Relaxed structures from a DFT study of an O vacancy near the interface of orthorhombic Hf0.5Zr0.5O2(100) on amorphous SiO2

They can include metastable forms and reference structures, such as a clean host or a free molecule. Learned potentials proposed many of the starting structures, and made any amorphous part.

A reaction's end (H2Hf25O173Si37Zr25, charge +2), relaxed in r2SCAN:
262
Lattice="11.3069 0 0 0.0483 11.343 0 0 0 25.8547" pbc="T T T"
O 11.177 10.28 0.029
O 2.864 6.009 0.149
O 6.723 1.067 0.157
O 4.936 7.652 0.21
O 9.297 1.88 0.285
O 0.329 6.775 0.308
O 7.254 8.837 0.251
O 4.859 4.099 0.406
O 2.44 10.916 0.368
Zr 2.427 1.84 0.932
Zr 9.109 4.116 0.927
Hf 1.084 4.966 0.91
Hf 3.544 9.28 1.015
Zr 11.286 8.606 1.167
Zr 4.639 5.838 1.265
Zr 6.824 10.691 1.259
Hf 10.464 0.609 1.424
Hf 5.913 2.771 1.353
Hf 8.225 7.396 1.385
O 8.792 10.732 1.743
O 4.251 1.588 1.784
O 10.915 3.685 1.82
O 6.589 6.188 1.847
O 1.854 8.447 1.874
O 7.691 3.321 2.429
O 2.032 3.41 2.441
O 5.326 10.094 2.416
O 0.935 1.089 2.461
O 9.909 7.928 2.548
O 8.896 5.607 2.577
O 4.163 7.926 2.644
O 6.492 1.024 2.745
O 3.223 5.59 2.658
O 11.039 10.233 2.683
O 0.706 6.125 2.932
O 5.293 4.013 3.014
O 7.482 8.662 2.975
O 9.788 1.614 3.113
O 3.012 10.73 3.051
Zr 4.599 0.511 3.608
Zr 0.266 2.852 3.596
Zr 7.057 5.114 3.629
Zr 2.421 7.331 3.591
Zr 9.262 9.701 3.698
Hf 5.642 8.596 3.949
Hf 7.952 1.818 4.006
Hf 3.43 4.077 4
Hf 10.307 6.303 3.989
Hf 1.255 10.886 3.973
O 3.497 1.983 4.479
O 10.337 4.241 4.517
O 5.817 6.534 4.465
O 1.241 8.794 4.501
O 8.087 11.101 4.538
O 0.512 1.285 5.042
O 7.301 3.559 5.065
O 2.755 5.814 5.114
O 9.572 8.094 5.05
O 5.064 10.344 5.06
O 1.678 3.555 5.234
O 8.468 5.834 5.213
O 6.175 1.301 5.342
O 3.936 8.091 5.262
O 10.703 10.389 5.273
O 4.683 4.25 5.721
O 0.179 6.522 5.718
O 6.956 8.817 5.692
O 2.464 11.077 5.743
O 9.168 2.019 5.769
Zr 0.073 8.633 6.246
Zr 2.314 1.801 6.275
Zr 9.117 4.089 6.275
Zr 4.583 6.344 6.253
Zr 6.856 10.896 6.274
Hf 10.376 0.639 6.593
Hf 1.365 5.133 6.626
Hf 8.133 7.426 6.564
Hf 3.659 9.681 6.611
Hf 5.87 2.888 6.651
O 6.442 6.231 7.103
O 1.923 8.575 7.144
O 4.141 1.746 7.236
O 10.953 3.976 7.18
O 8.679 10.851 7.188
O 0.826 1.135 7.615
O 9.886 7.97 7.648
O 7.633 3.445 7.727
O 3.144 5.656 7.68
O 5.421 10.244 7.732
O 8.806 5.696 7.847
O 11.04 10.217 7.834
O 1.997 3.393 7.947
O 4.282 7.985 7.866
O 6.534 1.167 7.989
O 0.753 6.283 8.332
O 7.518 8.558 8.342
O 9.774 1.766 8.45
O 5.254 3.976 8.425
O 3.076 10.828 8.397
Zr 2.49 7.423 8.84
Zr 0.175 2.909 8.948
Zr 6.96 5.239 8.888
Zr 9.209 9.755 8.864
Zr 4.749 0.651 8.965
Hf 1.217 10.861 9.114
Hf 10.224 6.453 9.175
Hf 7.935 1.95 9.335
Hf 3.434 4.05 9.312
Hf 5.71 8.713 9.273
O 5.704 6.648 9.67
O 1.245 8.797 9.699
O 10.375 4.423 9.882
O 3.552 1.974 10.029
O 8.284 11.293 9.997
O 0.638 1.23 10.134
O 2.742 5.816 10.232
O 9.647 8.188 10.254
O 7.311 3.722 10.414
O 8.429 6.011 10.401
O 4.996 10.448 10.427
O 10.709 10.413 10.366
O 3.851 8.203 10.537
O 6.201 1.449 10.628
O 1.617 3.54 10.638
O 7.023 9.007 10.923
O 4.681 4.321 11.045
O 0.134 6.672 11.027
O 2.221 10.838 11.127
O 9.172 2.238 11.159
Zr 4.482 6.392 11.421
Zr 0.13 8.766 11.414
Zr 2.176 1.595 11.514
Zr 9.036 4.315 11.515
Hf 10.022 0.469 11.672
Zr 6.821 10.998 11.698
Hf 1.223 5.259 11.82
Hf 8.241 7.593 11.822
Hf 3.619 9.649 12.02
Hf 5.923 3.068 12.086
O 6.398 6.434 12.139
H 1.978 8.47 12.236
O 10.865 4.022 12.54
O 0.277 1.501 12.639
O 8.523 11.145 12.638
O 2.982 5.893 12.783
O 9.897 8.233 12.848
O 3.438 0.853 12.999
O 8.776 5.859 12.999
O 11.042 10.341 12.953
O 6.099 1.293 13.132
O 4.617 7.831 13.106
O 5.223 10.394 13.145
O 7.429 3.868 13.227
O 1.892 3.288 13.278
Si 0.271 2.897 13.44
O 4.5 3.376 13.53
Si 6.103 7.318 13.544
O 7.295 8.36 13.499
O 0.804 5.923 13.749
Si 4.831 0.528 13.803
Si 10.327 9.3 14.008
Si 7.792 5.214 14.154
O 2.61 9.915 14.152
H 2.32 10.838 14.228
Si 2.29 6.138 14.29
Si 3.165 3.506 14.389
O 6.463 6.1 14.594
O 0.304 8.657 14.761
O 11.031 2.695 14.891
O 2.917 4.913 15.136
O 2.61 7.493 15.104
O 9.222 9.624 15.128
Si 1.822 8.882 15.217
O 4.755 0.681 15.42
O 2.858 2.351 15.479
O 8.662 5.019 15.489
O 0.407 0.292 15.96
Si 11.071 1.762 16.214
Si 4.106 1.85 16.391
O 9.528 7.367 16.435
O 5.054 3.173 16.521
O 9.527 1.527 16.613
Si 9.208 8.951 16.632
Si 9.409 5.779 16.731
O 1.774 9.541 16.687
O 10.802 4.999 17.019
Si 0.546 10.511 17.164
O 0.556 2.628 17.317
O 7.502 3.064 17.279
O 7.788 9.158 17.418
O 10.462 9.69 17.375
Si 6.053 3.587 17.739
O 3.674 1.401 17.883
Si 8.691 2.156 17.852
Si 11.081 3.813 18.112
O 6.115 5.162 18.13
O 8.651 5.582 18.124
O 0.883 11.337 18.502
O 8.046 0.942 18.68
O 9.729 3.092 18.683
Si 7.074 8.92 18.895
O 5.571 2.748 19.03
Si 7.343 5.814 19.012
O 5.46 9.065 19.171
O 0.664 4.341 19.319
O 7.314 7.386 19.29
Si 4.265 1.852 19.354
O 1.281 6.908 19.676
O 7.796 9.955 19.902
Si 8.439 0.065 19.977
Si 0.313 10.953 19.978
O 10.068 11.264 20.045
O 4.729 0.537 20.138
O 0.549 9.375 20.061
O 3.298 2.663 20.384
O 7.474 5.058 20.423
Si 1.16 5.442 20.361
O 3.082 8.742 20.401
Si 1.55 8.239 20.567
Si 4.689 8.795 20.6
O 2.624 5.099 20.919
O 0.983 0.444 21.136
O 5.082 4.369 21.186
O 7.987 0.877 21.27
O 5.19 7.437 21.334
Si 3.572 3.914 21.42
O 0.17 5.528 21.644
Si 4.696 0.157 21.72
Si 6.582 4.612 21.693
O 5.074 9.93 21.695
O 1.077 7.941 22.093
O 7.213 3.25 22.265
O 3.263 0.413 22.362
Si 7.237 1.656 22.432
Si 1.695 0.652 22.555
O 5.748 1.047 22.562
O 6.495 5.763 22.834
Si 0.444 6.621 22.814
Si 5.463 7.014 22.877
O 3.388 3.675 23.02
O 1.402 2.132 23.145
O 4.082 6.678 23.64
O 10.393 6.777 23.67
O 6.172 8.214 23.734
O 1.227 10.921 23.667
O 8.096 1.393 23.786
O 1.599 6.194 23.85
Si 2.518 2.851 24.114
Si 2.814 6.934 24.641
O 3.316 1.734 24.958
O 2.643 8.465 25.148
Si 5.88 8.675 25.234
Si 7.922 1.901 25.278
Si 10.181 6.445 25.253
Si 1.133 11.105 25.251
O 1.874 3.583 25.473
O 10.677 4.791 25.505
O 7.429 3.404 25.642
O 5.205 10.1 25.626
O 0.591 1.23 25.784
O 8.635 5.899 25.81
O 9.675 7.991 25.848

A reaction's end (H2Hf25O173Si37Zr25, charge +2), relaxed in r2SCAN:
262
Lattice="11.3069 0 0 0.0483 11.343 0 0 0 25.8547" pbc="T T T"
O 11.174 10.283 0.019
O 6.717 1.071 0.15
O 2.859 6.008 0.16
O 4.93 7.651 0.216
O 9.29 1.889 0.294
O 0.317 6.775 0.317
O 7.246 8.838 0.25
O 4.851 4.102 0.405
O 2.433 10.916 0.366
Zr 2.42 1.843 0.928
Zr 9.1 4.124 0.927
Hf 1.074 4.962 0.894
Hf 3.537 9.28 1.015
Zr 11.278 8.613 1.165
Hf 5.907 2.774 1.349
Zr 4.633 5.836 1.273
Zr 6.816 10.695 1.254
Hf 10.46 0.611 1.419
Hf 8.219 7.402 1.386
O 8.786 10.734 1.737
O 4.243 1.593 1.781
O 10.905 3.697 1.819
O 6.582 6.193 1.85
O 1.844 8.452 1.877
O 7.683 3.329 2.428
O 2.024 3.421 2.432
O 5.317 10.101 2.414
O 0.926 1.098 2.46
O 9.901 7.935 2.549
O 8.887 5.614 2.58
O 6.485 1.032 2.735
O 3.221 5.6 2.671
O 4.151 7.936 2.655
O 11.034 10.237 2.68
O 0.7 6.134 2.943
O 5.283 4.019 3.013
O 7.471 8.664 2.977
O 9.781 1.619 3.111
O 3.002 10.74 3.055
Zr 4.593 0.521 3.605
Zr 0.257 2.86 3.593
Zr 7.045 5.121 3.631
Zr 2.406 7.335 3.594
Zr 9.252 9.708 3.697
Hf 7.944 1.823 3.999
Hf 3.417 4.085 4.003
Hf 10.298 6.309 3.992
Hf 5.631 8.602 3.952
Hf 1.247 10.893 3.974
O 3.48 1.989 4.474
O 10.323 4.245 4.518
O 5.808 6.541 4.474
O 1.238 8.802 4.515
O 8.066 11.107 4.524
O 0.502 1.294 5.045
O 7.29 3.563 5.064
O 2.739 5.823 5.125
O 9.558 8.1 5.051
O 5.048 10.351 5.058
O 1.665 3.565 5.235
O 8.453 5.838 5.22
O 6.152 1.313 5.323
O 3.93 8.096 5.285
O 10.691 10.395 5.266
O 4.669 4.263 5.722
O 0.162 6.527 5.727
O 6.943 8.825 5.692
O 9.158 2.021 5.767
O 2.45 11.083 5.75
Zr 0.059 8.639 6.25
Zr 2.307 1.81 6.276
Zr 9.105 4.09 6.274
Zr 4.563 6.35 6.264
Zr 6.827 10.91 6.261
Hf 10.378 0.646 6.587
Hf 5.857 2.896 6.646
Hf 1.354 5.142 6.636
Hf 8.108 7.429 6.562
Hf 3.643 9.688 6.624
O 6.417 6.246 7.121
O 4.13 1.756 7.226
O 10.939 3.983 7.189
O 1.902 8.588 7.176
O 8.67 10.855 7.152
O 0.824 1.141 7.629
O 9.857 7.972 7.648
O 7.616 3.454 7.727
O 3.129 5.674 7.698
O 5.404 10.256 7.725
O 8.776 5.695 7.849
O 11.037 10.216 7.822
O 1.988 3.405 7.947
O 4.257 8.008 7.913
O 6.522 1.179 7.958
O 0.735 6.295 8.343
O 9.767 1.754 8.442
O 5.237 3.985 8.43
O 7.481 8.572 8.35
O 3.066 10.836 8.405
Zr 9.165 9.775 8.814
Zr 0.177 2.897 8.948
Zr 6.926 5.252 8.903
Zr 2.478 7.433 8.87
Zr 4.748 0.664 8.963
Hf 1.217 10.852 9.127
Hf 10.195 6.424 9.162
Hf 7.921 1.958 9.309
Hf 3.419 4.063 9.335
Hf 5.689 8.737 9.309
O 5.677 6.673 9.708
O 1.222 8.792 9.759
O 10.359 4.405 9.87
O 8.186 11.273 9.921
O 3.533 1.978 10.021
O 0.618 1.214 10.161
O 9.576 8.185 10.242
O 2.717 5.831 10.255
O 10.635 10.435 10.308
O 7.305 3.726 10.408
O 8.412 5.998 10.407
O 5.048 10.486 10.415
O 6.182 1.486 10.602
O 1.606 3.526 10.634
O 3.793 8.247 10.659
O 0.078 6.639 11.034
O 6.988 8.98 10.981
O 9.153 2.211 11.133
O 4.66 4.332 11.054
O 2.233 10.837 11.118
Zr 11.229 8.753 11.331
Zr 2.197 1.548 11.526
Zr 9.029 4.295 11.512
Zr 4.462 6.419 11.464
Hf 10.073 0.493 11.667
Zr 6.862 11.026 11.656
Hf 1.186 5.219 11.823
Hf 8.181 7.553 11.86
H 1.842 7.925 12.037
Hf 5.93 3.071 12.061
O 6.386 6.357 12.18
Hf 3.707 9.786 12.174
O 10.861 3.953 12.52
H 1.741 8.365 12.649
O 8.571 11.121 12.587
O 0.294 1.455 12.684
O 2.92 5.913 12.79
O 3.59 0.732 12.886
O 9.853 8.187 12.864
O 11.037 10.267 12.875
O 8.785 5.808 13.003
O 6.189 1.301 13.11
O 7.458 3.814 13.22
O 4.642 7.768 13.182
O 5.385 10.377 13.202
O 1.907 3.229 13.266
Si 0.281 2.867 13.459
O 4.499 3.298 13.512
Si 6.105 7.219 13.614
O 7.309 8.246 13.58
Si 4.945 0.528 13.81
O 0.772 5.803 13.781
O 2.632 9.638 13.853
Si 10.352 9.263 13.998
Si 7.824 5.143 14.168
Si 2.25 6.069 14.332
Si 3.173 3.442 14.382
O 6.475 5.983 14.635
O 0.345 8.626 14.703
O 11.042 2.714 14.915
O 2.934 4.843 15.128
Si 1.903 8.877 15.081
O 9.269 9.619 15.128
O 2.547 7.392 15.18
O 4.837 0.703 15.415
O 2.869 2.281 15.462
O 8.72 4.967 15.485
O 0.365 0.301 15.952
Si 11.048 1.76 16.23
Si 4.125 1.834 16.389
O 9.556 7.342 16.402
O 5.028 3.191 16.524
O 1.884 9.611 16.522
O 9.496 1.554 16.613
Si 9.28 8.931 16.629
Si 9.436 5.761 16.725
O 10.827 4.993 17.049
Si 0.636 10.49 17.096
O 7.479 3.087 17.274
O 10.578 9.623 17.34
O 0.538 2.601 17.353
O 7.874 9.153 17.442
Si 6.032 3.613 17.738
O 3.695 1.381 17.877
Si 8.664 2.178 17.855
Si 11.076 3.799 18.139
O 6.106 5.186 18.136
O 8.645 5.586 18.101
O 1.008 11.251 18.468
O 8.01 0.973 18.693
O 9.704 3.106 18.694
Si 7.129 8.925 18.909
O 5.56 2.767 19.028
Si 7.352 5.821 19.008
O 5.509 9.065 19.174
Si 4.272 1.847 19.348
O 0.661 4.315 19.349
O 7.355 7.39 19.314
O 1.283 6.894 19.68
O 7.845 9.97 19.913
Si 0.361 10.936 19.927
O 10.121 11.309 19.904
Si 8.486 0.084 19.957
O 4.746 0.533 20.129
O 0.534 9.356 20.094
O 3.299 2.651 20.381
O 7.479 5.051 20.413
Si 1.164 5.431 20.372
O 3.094 8.734 20.366
Si 1.563 8.229 20.564
Si 4.704 8.786 20.583
O 2.632 5.091 20.922
O 1.006 0.424 21.109
O 5.089 4.351 21.187
O 8.094 0.875 21.287
O 5.187 7.426 21.33
Si 3.577 3.901 21.416
Si 4.715 0.148 21.707
Si 6.591 4.601 21.685
O 0.177 5.524 21.657
O 5.073 9.918 21.687
O 1.124 7.923 22.101
O 7.234 3.24 22.249
O 3.287 0.42 22.359
Si 7.283 1.645 22.417
Si 1.71 0.643 22.533
O 5.799 1.019 22.529
O 6.497 5.753 22.827
Si 0.458 6.619 22.821
Si 5.462 7.003 22.873
O 3.393 3.665 23.018
O 1.406 2.122 23.126
O 4.083 6.667 23.643
O 10.402 6.792 23.671
O 6.166 8.202 23.736
O 1.239 10.921 23.657
O 8.113 1.396 23.791
O 1.597 6.179 23.871
Si 2.514 2.844 24.103
Si 2.817 6.927 24.646
O 3.308 1.73 24.957
O 2.641 8.46 25.151
Si 5.873 8.67 25.233
Si 1.132 11.107 25.24
Si 7.92 1.905 25.279
Si 10.175 6.452 25.251
O 1.865 3.581 25.459
O 10.666 4.794 25.496
O 7.422 3.408 25.64
O 5.197 10.097 25.622
O 0.587 1.231 25.778
O 8.629 5.906 25.809
O 9.668 7.997 25.847

A reaction's end (H2Hf25O173Si37Zr25, charge +2), relaxed in r2SCAN:
262
Lattice="11.3069 0 0 0.0483 11.343 0 0 0 25.8547" pbc="T T T"
O 11.174 10.278 0.027
O 6.728 1.066 0.146
O 2.861 6.007 0.135
O 4.933 7.66 0.209
O 7.254 8.835 0.244
O 9.301 1.875 0.277
O 0.328 6.769 0.297
O 4.868 4.1 0.394
O 2.438 10.914 0.358
Zr 2.43 1.834 0.925
Zr 9.114 4.109 0.918
Hf 1.087 4.963 0.903
Hf 3.545 9.282 1.011
Zr 4.639 5.839 1.247
Zr 11.288 8.6 1.157
Zr 6.827 10.691 1.247
Hf 5.919 2.767 1.339
Hf 10.467 0.605 1.416
Hf 8.226 7.393 1.374
O 8.796 10.728 1.735
O 4.258 1.587 1.772
O 10.917 3.683 1.816
O 6.587 6.191 1.844
O 1.855 8.44 1.865
O 7.694 3.318 2.42
O 2.034 3.404 2.437
O 5.327 10.088 2.4
O 0.936 1.085 2.454
O 9.911 7.923 2.538
O 3.223 5.582 2.635
O 8.895 5.602 2.574
O 4.162 7.923 2.649
O 6.497 1.022 2.737
O 11.043 10.228 2.677
O 0.707 6.123 2.921
O 5.3 4.01 3.005
O 7.486 8.662 2.966
O 3.014 10.73 3.034
O 9.791 1.613 3.108
Zr 4.604 0.507 3.596
Zr 0.266 2.844 3.589
Zr 7.061 5.109 3.619
Zr 2.418 7.322 3.581
Zr 9.264 9.7 3.685
Hf 5.649 8.596 3.939
Hf 7.955 1.818 4
Hf 3.439 4.069 3.979
Hf 10.308 6.297 3.979
Hf 1.261 10.884 3.963
O 3.507 1.98 4.465
O 10.347 4.242 4.519
O 5.827 6.531 4.466
O 1.25 8.794 4.491
O 8.096 11.103 4.523
O 0.518 1.279 5.034
O 9.578 8.091 5.04
O 5.075 10.341 5.033
O 7.312 3.56 5.061
O 2.759 5.801 5.088
O 1.689 3.537 5.224
O 8.47 5.834 5.22
O 6.189 1.307 5.339
O 3.949 8.083 5.274
O 10.706 10.39 5.268
O 4.704 4.257 5.706
O 0.189 6.521 5.7
O 6.974 8.817 5.678
O 2.481 11.076 5.732
O 9.174 2.019 5.769
Zr 4.597 6.332 6.233
Zr 0.063 8.639 6.224
Zr 2.333 1.79 6.274
Zr 9.113 4.088 6.281
Zr 6.876 10.899 6.264
Hf 10.392 0.647 6.592
Hf 5.88 2.892 6.649
Hf 1.351 5.099 6.583
Hf 8.142 7.43 6.561
Hf 3.676 9.683 6.602
O 6.43 6.27 7.131
O 1.909 8.582 7.126
O 4.159 1.768 7.211
O 10.955 3.961 7.171
O 8.706 10.851 7.18
O 0.843 1.133 7.606
O 3.129 5.639 7.638
O 9.896 7.969 7.646
O 7.629 3.467 7.736
O 5.426 10.249 7.659
O 11.08 10.207 7.839
O 8.785 5.708 7.861
O 4.255 8.004 7.909
O 6.565 1.173 7.984
O 2.008 3.396 7.957
O 0.725 6.264 8.298
O 7.54 8.597 8.335
O 5.248 4.001 8.439
O 3.103 10.846 8.398
O 9.799 1.768 8.452
Zr 2.435 7.344 8.72
Zr 6.926 5.272 8.916
Zr 9.247 9.769 8.862
Zr 4.783 0.674 8.962
Zr 0.198 2.91 8.954
Hf 1.258 10.861 9.126
Hf 10.197 6.45 9.189
Hf 7.956 1.97 9.339
Hf 5.757 8.763 9.254
Hf 3.431 4.061 9.353
O 5.66 6.708 9.72
O 1.401 8.791 9.772
O 10.369 4.424 9.872
O 8.343 11.306 10.004
O 0.726 1.238 10.111
O 3.597 1.999 10.069
O 2.766 5.876 10.237
O 9.665 8.199 10.258
O 5.219 10.506 10.264
O 7.321 3.747 10.412
O 8.422 6.028 10.416
O 10.766 10.408 10.356
H 2.935 8.769 10.457
O 6.24 1.492 10.627
O 1.642 3.566 10.642
O 3.821 8.393 10.716
O 7.049 8.98 10.947
O 0.135 6.664 11.025
O 4.688 4.381 11.078
O 9.177 2.239 11.16
O 2.256 10.828 11.195
Zr 0.125 8.765 11.443
Zr 2.215 1.549 11.542
Zr 9.046 4.314 11.521
Zr 4.465 6.435 11.481
Hf 9.998 0.444 11.662
Zr 6.812 10.992 11.674
Hf 1.22 5.261 11.842
Hf 8.245 7.593 11.863
Hf 5.938 3.075 12.071
O 6.377 6.437 12.179
H 1.901 8.457 12.35
O 10.879 3.995 12.52
O 0.277 1.475 12.594
Hf 3.468 9.774 12.585
O 8.525 11.107 12.627
O 2.957 5.925 12.821
O 9.922 8.203 12.873
O 11.029 10.317 12.945
O 3.527 0.692 13.003
O 8.78 5.835 13.012
O 6.155 1.306 13.118
O 7.434 3.852 13.229
O 4.62 7.825 13.227
O 5.354 10.381 13.243
O 1.904 3.216 13.27
Si 0.274 2.856 13.415
O 4.478 3.283 13.501
Si 6.112 7.297 13.61
O 7.326 8.313 13.556
O 0.784 5.839 13.781
Si 4.94 0.537 13.86
Si 10.343 9.287 14.037
Si 7.807 5.184 14.173
O 2.662 9.806 14.33
Si 3.162 3.44 14.389
Si 2.254 6.094 14.355
O 6.477 6.056 14.629
O 0.299 8.658 14.809
O 11.032 2.655 14.861
O 2.925 4.844 15.13
O 9.208 9.618 15.127
O 2.502 7.382 15.274
Si 1.818 8.851 15.32
O 4.864 0.72 15.464
O 2.876 2.286 15.481
O 8.682 4.983 15.502
O 0.348 0.253 15.978
Si 11.058 1.739 16.2
Si 4.122 1.843 16.421
O 9.491 7.357 16.43
O 9.502 1.564 16.579
O 5.028 3.195 16.562
Si 9.164 8.942 16.629
Si 9.407 5.771 16.742
O 1.694 9.484 16.807
O 10.811 5.012 17.031
Si 0.478 10.493 17.197
O 0.554 2.627 17.283
O 7.485 3.059 17.308
O 7.729 9.134 17.395
O 10.38 9.69 17.414
Si 8.696 2.158 17.847
Si 6.042 3.59 17.773
O 3.682 1.386 17.907
Si 11.092 3.804 18.099
O 8.648 5.569 18.133
O 6.109 5.162 18.166
O 0.717 0.035 18.515
O 8.102 0.914 18.666
O 9.741 3.087 18.677
Si 7.047 8.906 18.886
Si 7.348 5.81 19.032
O 5.573 2.739 19.061
O 5.435 9.043 19.169
O 0.683 4.318 19.309
O 7.317 7.383 19.304
Si 4.267 1.842 19.378
O 1.27 6.896 19.667
O 7.765 9.949 19.885
Si 8.421 0.048 19.988
O 0.564 9.377 20.032
Si 0.28 10.95 20.002
O 4.731 0.529 20.165
O 10.035 11.212 20.188
O 3.298 2.656 20.404
O 7.484 5.054 20.445
Si 1.158 5.429 20.35
O 3.075 8.719 20.418
Si 1.539 8.23 20.553
Si 4.681 8.778 20.604
O 2.622 5.1 20.919
O 0.994 0.442 21.131
O 7.907 0.889 21.239
O 5.079 4.38 21.189
O 5.194 7.422 21.334
Si 3.571 3.918 21.423
O 0.166 5.512 21.634
Si 4.692 0.137 21.742
Si 6.578 4.611 21.706
O 5.07 9.911 21.702
O 1.044 7.94 22.076
O 7.186 3.245 22.292
O 3.258 0.386 22.383
Si 7.209 1.649 22.439
Si 1.692 0.645 22.554
O 5.728 1.029 22.606
Si 0.432 6.613 22.798
O 6.493 5.759 22.85
Si 5.463 7.011 22.878
O 3.389 3.683 23.026
O 1.407 2.127 23.145
O 4.08 6.683 23.639
O 10.382 6.761 23.66
O 6.173 8.212 23.732
O 1.208 10.917 23.663
O 8.101 1.38 23.773
O 1.592 6.2 23.837
Si 2.522 2.849 24.111
Si 2.806 6.937 24.63
O 3.322 1.733 24.956
O 2.637 8.467 25.145
Si 10.18 6.437 25.244
Si 5.879 8.678 25.227
Si 1.129 11.101 25.244
Si 7.929 1.895 25.264
O 1.876 3.577 25.471
O 10.679 4.784 25.498
O 7.436 3.398 25.63
O 5.206 10.104 25.617
O 0.591 1.227 25.779
O 8.636 5.893 25.807
O 9.675 7.985 25.837
